Relaxed structures from a DFT study of Si on As's site at the Ga core of the 90° Shockley partial in GaAs (F-43m)

They can include metastable forms and reference structures, such as a clean host or a free molecule. Learned potentials proposed many of the starting structures, and made any amorphous part.

The defect in the dipole's cell (As287Ga288Si, charge -1), relaxed in r2SCAN:
576
Lattice="19.6274 -19.6999 0.0151 21.968 19.6999 -0.0305 0 0 16.0337" pbc="T T T"
As 20.431 -16.826 0.01
Ga 22.724 -15.997 0.01
As 15.681 -13.53 0.01
As 22.623 -13.539 0.008
Ga 18.004 -12.708 0.011
As 10.984 -10.254 0.023
As 17.97 -10.248 0.008
Ga 20.29 -9.432 0.006
As 20.325 -6.973 0.006
As 27.201 -6.99 -0.001
Ga 22.641 -6.151 0.002
Ga 29.504 -6.202 0.018
Ga 8.608 -6.107 0.007
Ga 15.702 -6.138 0.001
As 8.495 -3.655 0.012
As 22.764 -3.69 0
As 29.561 -3.744 0.012
Ga 3.817 -2.87 0.004
Ga 18.189 -2.869 0.001
Ga 25.083 -2.861 -0.007
As 18.534 -0.424 0
Ga 1.108 0.413 0.022
Ga 7.903 0.391 0.048
As 35.446 2.827 0.004
As 21.141 2.871 -0.004
Ga 16.637 3.746 -0.002
Ga 23.47 3.711 -0.007
Ga 37.759 3.712 -0.012
As 30.603 6.109 0.03
As 16.709 6.183 0.005
As 23.582 6.165 -0.003
Ga 19.001 6.99 -0.002
Ga 25.912 6.983 0.001
Ga 32.942 6.963 0.002
As 12.132 9.407 -0.014
As 19.022 9.437 0.002
As 25.95 9.442 -0.003
Ga 14.427 10.201 0.025
Ga 21.32 10.266 -0.007
Ga 28.277 10.273 0.007
As 21.282 12.72 -0.01
As 28.252 12.733 -0.012
Ga 16.686 13.462 -0.009
Ga 23.587 13.545 -0.015
As 23.474 16 -0.021
Ga 18.849 16.798 -0.021
As 3.445 -0.416 0.075
Ga 30.587 3.625 0.085
As 14.402 12.642 0.068
Ga 31.87 -3.016 0.214
Ga 13.884 0.61 0.265
As 32.427 -0.626 0.723
Ga 11.636 0.597 1.295
As 34.721 -0.616 1.742
As 12.242 -3.568 1.849
Ga 12.182 -6.048 1.942
As 28.79 -0.473 1.948
Ga 24.326 0.429 1.932
As 10.968 2.924 1.892
Ga 8.703 7.006 1.944
As 16.983 -16.816 2.011
Ga 19.289 -15.986 2.015
As 19.172 -13.533 2.012
As 26.044 -13.508 1.988
Ga 14.474 -12.741 2.017
Ga 21.478 -12.715 2.01
As 14.469 -10.261 2.009
As 21.44 -10.259 2.007
As 28.305 -10.261 1.988
Ga 30.613 -9.512 2
Ga 9.822 -9.383 2.029
Ga 16.803 -9.431 2.015
Ga 23.742 -9.433 2.006
As 30.604 -7.083 2.007
As 16.843 -6.964 2.019
As 23.769 -6.98 2.005
As 9.832 -6.895 2.014
Ga 19.178 -6.151 2.012
Ga 26.073 -6.174 2.001
As 5.028 -3.667 2.023
As 19.308 -3.691 2.017
As 26.167 -3.716 1.998
Ga 35.104 -3.036 2.007
Ga 21.643 -2.857 2.002
Ga 28.47 -2.931 2.012
Ga 14.681 -2.814 1.978
As 21.973 -0.408 1.984
Ga 17.496 0.408 2.031
Ga 39.272 0.43 1.972
As 4.238 2.868 1.998
As 17.714 2.867 2.003
As 24.637 2.876 1.987
Ga 34.158 3.576 2.009
Ga 6.494 3.749 1.959
Ga 20.016 3.698 2.003
Ga 27.009 3.676 1.997
Ga 13.209 3.812 1.967
As 27.089 6.144 2
As 34.104 6.074 1.996
As 13.268 6.233 2
As 20.127 6.154 2.002
Ga 15.571 6.98 2.009
Ga 22.434 6.99 2.002
Ga 29.438 6.952 2.04
As 15.579 9.417 2.025
As 22.473 9.447 2.001
As 29.466 9.437 2.013
Ga 17.869 10.238 2.008
Ga 24.789 10.276 2
As 17.831 12.686 2.007
As 24.764 12.736 1.994
Ga 20.116 13.523 1.996
Ga 27.087 13.574 1.996
As 20.003 15.976 1.984
Ga 22.285 16.814 1.979
As 21.955 19.272 1.985
Ga 32.889 -6.305 2.114
Ga 7.359 -2.8 2.057
As 15.208 -0.402 2.059
Ga 4.65 0.416 2.062
As 31.709 2.774 2.138
As 32.852 -3.873 2.238
As 7.033 -0.343 2.199
Ga 31.034 0.4 2.453
As 11.751 -0.364 3.631
Ga 11.195 -2.757 3.912
As 38.073 -0.431 3.914
Ga 27.646 0.409 3.903
Ga 35.693 0.414 3.88
Ga 9.858 3.793 3.921
As 9.845 6.228 3.941
As 20.441 -16.825 4.018
Ga 22.735 -15.998 4.021
As 15.679 -13.543 4.015
As 22.619 -13.546 4.014
Ga 18.002 -12.718 4.014
Ga 24.91 -12.723 4.007
As 10.984 -10.26 4.027
As 17.974 -10.259 4.013
As 24.865 -10.276 4.007
Ga 27.16 -9.48 3.997
Ga 13.308 -9.384 4.006
Ga 20.292 -9.44 4.011
As 20.33 -6.982 4.01
As 27.158 -7.045 4.005
As 13.327 -6.898 3.983
Ga 29.466 -6.335 4.011
Ga 22.641 -6.152 4.007
Ga 15.682 -6.108 4.021
Ga 8.681 -5.999 4.027
As 29.459 -3.919 4.001
As 36.233 -3.769 4.031
As 22.762 -3.696 4.003
As 15.78 -3.642 4.03
As 8.703 -3.493 4.029
Ga 3.79 -2.882 4.018
Ga 25.075 -2.873 3.998
Ga 18.16 -2.85 4.018
As 3.444 -0.425 4.017
As 25.348 -0.419 3.973
Ga 1.129 0.418 3.994
Ga 14.049 0.389 4.046
Ga 20.87 0.421 4.022
As 28.149 2.832 4.024
As 14.283 2.865 3.956
As 21.154 2.873 4.003
As 35.417 2.856 3.996
As 7.573 2.994 3.989
Ga 16.576 3.679 4.001
Ga 23.485 3.706 3.995
Ga 37.756 3.7 3.978
As 16.679 6.136 4.011
As 23.596 6.167 4
Ga 32.944 6.949 4.009
Ga 12.134 7.011 4.002
Ga 18.978 6.96 4.006
Ga 25.927 6.994 4.002
As 12.127 9.44 4.009
As 19.01 9.412 4.007
As 25.972 9.462 4.001
Ga 14.436 10.19 4.037
Ga 21.308 10.251 4.005
Ga 28.305 10.309 4.01
As 21.272 12.707 4
As 28.31 12.79 3.999
Ga 16.686 13.48 4.019
Ga 23.576 13.533 3.996
As 23.456 15.987 3.986
Ga 18.849 16.816 3.98
As 18.523 -0.406 4.075
Ga 30.571 3.617 4.133
As 30.598 6.102 4.073
As 14.42 12.62 4.078
Ga 31.668 -3.044 4.242
Ga 8.067 0.601 4.288
As 31.155 -0.639 4.77
Ga 10.305 0.589 5.333
As 28.852 -0.621 5.762
As 34.776 -0.48 5.928
Ga 39.25 0.418 5.928
As 10.938 2.917 5.905
As 16.96 -16.825 6.016
Ga 19.274 -15.998 6.02
As 19.162 -13.541 6.022
As 26.043 -13.505 6.024
Ga 14.511 -12.699 6.019
Ga 21.471 -12.723 6.019
As 21.432 -10.267 6.018
As 28.307 -10.262 6.001
As 14.488 -10.233 6.007
Ga 30.608 -9.487 6.029
Ga 9.823 -9.387 6.031
Ga 16.818 -9.422 6.015
Ga 23.733 -9.444 6.01
As 30.602 -7.056 6.038
As 16.857 -6.963 6.011
As 23.755 -6.993 6.013
As 9.831 -6.9 6.03
Ga 19.188 -6.151 6.013
Ga 26.059 -6.203 6.011
Ga 12.178 -6.05 6.009
As 26.127 -3.756 6.011
As 5.002 -3.697 6.016
As 19.319 -3.695 6.009
As 12.229 -3.564 6.008
Ga 28.425 -3.025 5.986
Ga 21.652 -2.863 6.009
Ga 35.077 -2.945 6.018
Ga 7.318 -2.819 6.016
As 21.989 -0.415 6.017
Ga 24.305 0.441 5.997
As 4.234 2.874 6.013
As 17.694 2.863 6.011
As 24.62 2.886 6.008
Ga 13.228 3.706 5.97
Ga 20.009 3.686 6.004
Ga 26.976 3.704 6.002
Ga 34.237 3.692 6.038
Ga 6.5 3.752 6.019
As 20.122 6.146 6.009
As 13.255 6.158 5.99
As 27.078 6.164 6.014
As 34.157 6.153 6.011
Ga 8.708 6.997 5.962
Ga 15.551 6.954 6.017
Ga 22.433 6.978 6.004
Ga 29.423 6.981 6.05
As 15.572 9.397 6.038
As 22.47 9.436 6.006
As 29.459 9.455 6.024
Ga 17.866 10.218 6.011
Ga 24.786 10.261 6.006
As 17.838 12.665 6.01
As 24.754 12.719 6
Ga 20.116 13.528 6.002
Ga 27.074 13.55 6.002
As 20.003 15.986 5.988
Ga 22.287 16.824 5.989
As 21.973 19.284 5.964
Ga 32.897 -6.293 6.092
Ga 14.638 -2.785 6.058
As 6.751 -0.407 6.095
Ga 4.472 0.407 6.056
Ga 17.32 0.416 6.072
As 32.865 -3.859 6.172
As 14.928 -0.333 6.198
As 31.909 2.826 6.152
Ga 32.55 0.444 6.459
As 10.196 -0.394 7.644
Ga 10.813 -2.788 7.926
As 25.506 -0.419 7.939
Ga 27.898 0.421 7.898
Ga 35.93 0.391 7.883
Ga 9.871 3.765 7.925
As 20.431 -16.826 8.026
Ga 22.724 -15.997 8.026
As 15.681 -13.53 8.028
As 22.623 -13.539 8.023
Ga 18.004 -12.708 8.028
Ga 24.906 -12.681 8.016
As 10.984 -10.252 8.038
As 17.971 -10.248 8.025
As 24.878 -10.236 8.016
Ga 13.316 -9.41 8.014
Ga 20.29 -9.432 8.022
Ga 27.182 -9.44 8.005
As 20.325 -6.974 8.023
As 27.201 -6.99 8.016
As 13.355 -6.939 7.994
Ga 22.641 -6.151 8.019
Ga 29.504 -6.202 8.036
Ga 8.608 -6.107 8.043
Ga 15.702 -6.137 8.017
As 36.226 -3.795 8.005
As 8.497 -3.655 8.034
As 15.832 -3.682 8.014
As 22.764 -3.69 8.018
As 29.561 -3.744 8.029
Ga 3.813 -2.871 8.039
Ga 18.188 -2.869 8.017
Ga 25.083 -2.861 8.01
As 18.534 -0.424 8.017
As 38.225 -0.437 7.966
Ga 1.107 0.413 8.037
Ga 20.852 0.422 8
As 35.446 2.827 8.021
As 7.628 2.876 7.998
As 21.141 2.871 8.012
As 28.185 2.86 7.983
As 14.356 2.995 8.007
Ga 16.637 3.746 8.017
Ga 23.47 3.711 8.01
Ga 37.759 3.712 8.005
As 30.603 6.109 8.048
As 9.839 6.202 7.961
As 16.709 6.183 8.022
As 23.582 6.165 8.014
Ga 12.136 6.974 7.992
Ga 19.001 6.99 8.015
Ga 25.912 6.983 8.019
Ga 32.942 6.963 8.015
As 12.132 9.407 8.003
As 19.022 9.437 8.019
As 25.95 9.442 8.016
Ga 14.427 10.201 8.042
Ga 21.319 10.265 8.011
Ga 28.277 10.272 8.031
As 21.281 12.72 8.007
As 28.252 12.733 8.016
Ga 16.686 13.462 8.007
Ga 23.586 13.545 8.007
As 23.471 15.999 7.992
Ga 18.849 16.798 7.997
As 3.443 -0.417 8.094
Ga 7.903 0.39 8.082
Ga 30.587 3.626 8.102
As 14.402 12.642 8.085
Ga 31.871 -3.016 8.232
Ga 13.878 0.611 8.289
As 32.428 -0.626 8.74
Ga 11.637 0.595 9.337
As 34.721 -0.615 9.76
As 12.237 -3.556 9.891
Ga 24.325 0.429 9.949
As 10.967 2.926 9.911
As 16.983 -16.816 10.028
Ga 19.289 -15.985 10.032
As 19.171 -13.532 10.029
As 26.045 -13.508 10.004
Ga 14.473 -12.739 10.033
Ga 21.478 -12.714 10.026
As 14.467 -10.258 10.027
As 21.44 -10.258 10.024
As 28.305 -10.26 10.005
Ga 30.614 -9.512 10.018
Ga 9.822 -9.375 10.043
Ga 16.801 -9.429 10.031
Ga 23.741 -9.433 10.023
As 30.605 -7.083 10.024
As 16.84 -6.962 10.037
As 23.769 -6.98 10.022
As 9.826 -6.898 10.046
Ga 19.175 -6.151 10.029
Ga 26.073 -6.174 10.018
Ga 12.168 -6.037 9.958
As 5.037 -3.659 10.037
As 19.305 -3.69 10.034
As 26.166 -3.716 10.015
Ga 35.104 -3.035 10.025
Ga 21.64 -2.857 10.018
Ga 28.469 -2.93 10.03
Ga 14.668 -2.813 9.995
As 28.79 -0.472 9.965
As 21.972 -0.408 10.001
Ga 17.495 0.407 10.047
Ga 39.274 0.431 9.988
As 4.235 2.874 10.015
As 17.715 2.866 10.021
As 24.636 2.875 10.004
Ga 34.157 3.578 10.026
Ga 6.493 3.748 9.978
Ga 20.015 3.698 10.02
Ga 27.008 3.676 10.014
Ga 13.209 3.813 9.986
As 27.089 6.143 10.017
As 34.102 6.077 10.012
As 13.268 6.234 10.017
As 20.127 6.153 10.019
Ga 8.703 7.006 9.962
Ga 15.572 6.98 10.027
Ga 22.434 6.989 10.019
As 15.58 9.417 10.042
As 22.472 9.447 10.018
As 29.466 9.438 10.034
Ga 17.869 10.239 10.025
Ga 24.788 10.278 10.019
As 17.831 12.687 10.023
As 24.766 12.736 10.013
Ga 20.117 13.523 10.013
Ga 27.088 13.581 10.03
As 20.005 15.977 10.001
Ga 22.288 16.814 9.998
As 21.957 19.273 10.002
Ga 32.889 -6.305 10.132
Ga 7.385 -2.817 10.138
As 15.21 -0.402 10.077
Ga 4.65 0.424 10.08
Ga 29.437 6.955 10.058
As 7.013 -0.35 10.213
As 31.708 2.775 10.155
As 32.853 -3.873 10.255
Ga 31.034 0.401 10.469
As 11.764 -0.385 11.652
Ga 11.071 -2.767 11.928
As 38.075 -0.43 11.931
Ga 27.645 0.41 11.92
Ga 35.694 0.416 11.897
Ga 9.856 3.793 11.94
As 20.44 -16.825 12.035
Ga 22.732 -15.994 12.037
As 15.677 -13.541 12.032
As 22.618 -13.542 12.031
Ga 18.001 -12.716 12.031
Ga 24.911 -12.723 12.023
As 10.982 -10.257 12.044
As 17.972 -10.258 12.03
As 24.865 -10.275 12.024
Ga 27.16 -9.48 12.014
Ga 13.303 -9.377 12.022
Ga 20.29 -9.439 12.028
As 20.328 -6.982 12.027
As 27.158 -7.045 12.022
As 13.319 -6.892 12
Ga 29.466 -6.335 12.028
Ga 22.64 -6.152 12.024
Ga 15.673 -6.106 12.038
Ga 8.685 -5.91 12.046
As 29.46 -3.919 12.017
As 36.235 -3.768 12.048
As 22.76 -3.696 12.019
As 15.774 -3.64 12.047
Si 8.7 -3.479 12.044
Ga 3.801 -2.883 12.037
Ga 18.153 -2.85 12.034
Ga 25.073 -2.873 12.015
As 3.444 -0.423 12.034
As 25.347 -0.42 11.99
Ga 1.132 0.418 12.012
Ga 20.868 0.42 12.039
As 28.148 2.832 12.041
As 14.285 2.865 11.973
As 21.153 2.872 12.02
As 35.417 2.858 12.013
As 7.572 2.992 12.006
Ga 16.576 3.68 12.018
Ga 23.483 3.705 12.012
Ga 37.756 3.701 11.995
As 16.68 6.136 12.028
As 9.844 6.228 11.958
As 23.595 6.165 12.017
Ga 12.134 7.011 12.019
Ga 18.978 6.96 12.022
Ga 25.924 6.993 12.018
Ga 32.943 6.954 12.025
As 12.127 9.441 12.026
As 19.011 9.413 12.024
As 25.971 9.46 12.018
Ga 21.308 10.252 12.022
Ga 28.3 10.319 12.027
As 21.273 12.707 12.017
As 28.327 12.79 12.017
Ga 16.687 13.48 12.035
Ga 23.577 13.535 12.013
As 23.462 15.989 12.003
Ga 18.851 16.817 11.997
As 18.522 -0.407 12.091
Ga 14.044 0.389 12.062
Ga 30.57 3.619 12.149
As 30.597 6.103 12.09
Ga 14.437 10.191 12.054
As 14.421 12.621 12.095
Ga 31.669 -3.043 12.259
Ga 8.048 0.592 12.3
As 31.154 -0.638 12.786
Ga 10.3 0.583 13.324
As 28.851 -0.62 13.779
As 34.776 -0.479 13.944
Ga 39.253 0.419 13.945
As 10.937 2.911 13.92
As 16.96 -16.825 14.033
Ga 19.275 -15.997 14.037
As 19.162 -13.541 14.039
As 26.043 -13.505 14.041
Ga 14.51 -12.697 14.036
Ga 21.47 -12.723 14.037
As 21.431 -10.266 14.035
As 28.308 -10.262 14.018
As 14.485 -10.231 14.022
Ga 30.609 -9.487 14.046
Ga 16.816 -9.42 14.032
Ga 23.733 -9.444 14.027
As 16.854 -6.962 14.026
As 23.755 -6.993 14.03
As 9.825 -6.905 14.033
Ga 19.186 -6.15 14.03
Ga 26.059 -6.203 14.027
Ga 12.165 -6.04 14.027
As 26.127 -3.756 14.027
As 5.02 -3.685 14.035
As 19.316 -3.695 14.025
As 12.227 -3.556 13.999
Ga 28.425 -3.025 14.002
Ga 21.65 -2.863 14.026
Ga 35.078 -2.944 14.035
Ga 7.359 -2.825 13.959
As 21.987 -0.416 14.034
Ga 24.304 0.441 14.015
As 4.231 2.88 14.029
As 17.694 2.862 14.028
As 24.619 2.885 14.025
Ga 13.225 3.705 13.984
Ga 20.009 3.686 14.021
Ga 26.975 3.704 14.018
Ga 6.499 3.752 14.034
As 20.122 6.146 14.026
As 13.255 6.157 14.007
As 27.078 6.164 14.03
As 34.156 6.155 14.028
Ga 8.708 6.998 13.979
Ga 15.551 6.954 14.033
Ga 22.432 6.978 14.021
As 22.469 9.436 14.023
As 29.46 9.456 14.038
Ga 17.867 10.219 14.028
Ga 24.785 10.263 14.02
As 17.838 12.666 14.027
As 24.757 12.721 14.015
Ga 20.117 13.529 14.018
Ga 27.076 13.561 14.002
As 20.006 15.987 14.006
Ga 22.292 16.824 14.005
As 21.975 19.285 13.981
Ga 9.823 -9.38 14.051
As 30.602 -7.055 14.055
Ga 32.897 -6.293 14.109
Ga 14.625 -2.788 14.076
As 6.739 -0.411 14.115
Ga 4.474 0.416 14.071
Ga 17.319 0.415 14.088
Ga 34.236 3.694 14.055
Ga 29.421 6.983 14.066
As 15.573 9.398 14.055
As 32.866 -3.858 14.189
As 14.931 -0.336 14.212
As 31.909 2.827 14.169
Ga 32.55 0.445 14.476
As 10.194 -0.395 15.644
Ga 10.811 -2.789 15.914
Ga 27.898 0.421 15.914
Ga 35.93 0.391 15.9
Ga 9.872 3.764 15.938
Ga 24.906 -12.681 16.033
As 24.878 -10.236 16.033
Ga 13.316 -9.41 16.032
Ga 27.182 -9.439 16.022
As 13.356 -6.94 16.004
As 36.226 -3.795 16.021
As 15.833 -3.683 16.028
As 25.507 -0.419 15.955
As 38.225 -0.437 15.982
Ga 20.852 0.422 16.018
As 7.628 2.877 16.015
As 28.185 2.86 15.999
As 14.356 2.995 16.022
As 9.84 6.2 15.977
Ga 12.136 6.974 16.008
